Relaxed surfaces of Mo2N (I41/amd)

Miller indices refer to the conventional cell with roughly a = 4.2 Å, c = 8.0 Å. A slab's termination, or an adsorbate's site, needn't be the most stable one. Unless it was free, the lattice is the bulk crystal's, which may come from another functional.

A (001) slab (8 Mo and 4 N atoms), relaxed in RPBE with the first 6 atoms held:
12
Lattice="4.2709 0 0 0 4.2709 0 0 0 20.8019" pbc="T T F"
Mo 2.135 3.203 9.308
N 0 3.203 9.392
Mo 0 1.068 9.476
Mo 2.135 1.068 11.325
N 2.135 3.203 11.41
Mo 0 3.203 11.494
N 0 1.068 7.21
Mo 0 3.203 7.451
Mo 2.135 1.068 7.589
Mo 0 1.068 13.212
Mo 2.135 3.203 13.351
N 2.135 1.068 13.592

A (001) slab (8 Mo and 4 N atoms), relaxed in RPBE with the first 6 atoms held:
12
Lattice="4.2709 0 0 0 4.2709 0 0 0 20.8019" pbc="T T F"
N 0 1.068 5.96
Mo 0 3.203 6.201
Mo 2.135 1.068 6.339
N 0 3.203 8.142
Mo 2.135 3.203 8.058
Mo 0 1.068 8.226
N 2.135 3.203 10.217
Mo 2.135 1.068 10.34
Mo 0 3.203 10.468
Mo 0 1.068 12.146
Mo 2.135 3.203 12.231
N 2.135 1.068 12.541

A (001) slab with C added as an adsorbate (1 C, 16 Mo and 8 N atoms), relaxed in RPBE with the first 12 atoms held:
25
Lattice="4.2709 4.2709 0 -4.2709 4.2709 0 0 0 20.8019" pbc="T T F"
N 0 1.068 5.96
N 0 5.339 5.96
Mo 0 3.203 6.201
Mo 0 7.474 6.201
Mo -2.135 5.339 6.339
Mo 2.135 5.339 6.339
Mo -2.135 3.203 8.058
N 0 3.203 8.142
Mo 2.135 3.203 8.058
N 0 7.474 8.142
Mo 0 1.068 8.226
Mo 0 5.339 8.226
N -2.138 3.204 10.214
N 2.138 3.204 10.214
Mo 0 3.2 10.343
Mo -2.136 5.339 10.358
Mo 2.136 5.339 10.358
Mo 0 7.474 10.377
Mo -2.258 3.201 12.233
Mo 2.258 3.201 12.233
Mo 0 1.009 12.267
Mo 0 5.394 12.267
N -2.135 5.337 12.515
N 2.135 5.337 12.515
C 0 7.472 12.717

A (001) slab (16 Mo and 8 N atoms), relaxed in RPBE with the first 12 atoms held:
24
Lattice="4.2709 4.2709 0 -4.2709 4.2709 0 0 0 20.8019" pbc="T T F"
N 0 1.068 5.96
N 0 5.339 5.96
Mo 0 3.203 6.201
Mo 0 7.474 6.201
Mo -2.135 5.339 6.339
Mo 2.135 5.339 6.339
Mo -2.135 3.203 8.058
N 0 3.203 8.142
Mo 2.135 3.203 8.058
N 0 7.474 8.142
Mo 0 1.068 8.226
Mo 0 5.339 8.226
N -2.135 3.203 10.217
N 2.135 3.203 10.217
Mo -2.135 5.339 10.341
Mo 2.135 5.339 10.341
Mo 0 3.203 10.465
Mo 0 7.474 10.464
Mo 0 1.068 12.147
Mo 0 5.338 12.147
Mo -2.136 3.203 12.23
Mo 2.136 3.203 12.23
N -2.135 5.339 12.543
N 2.135 5.339 12.543
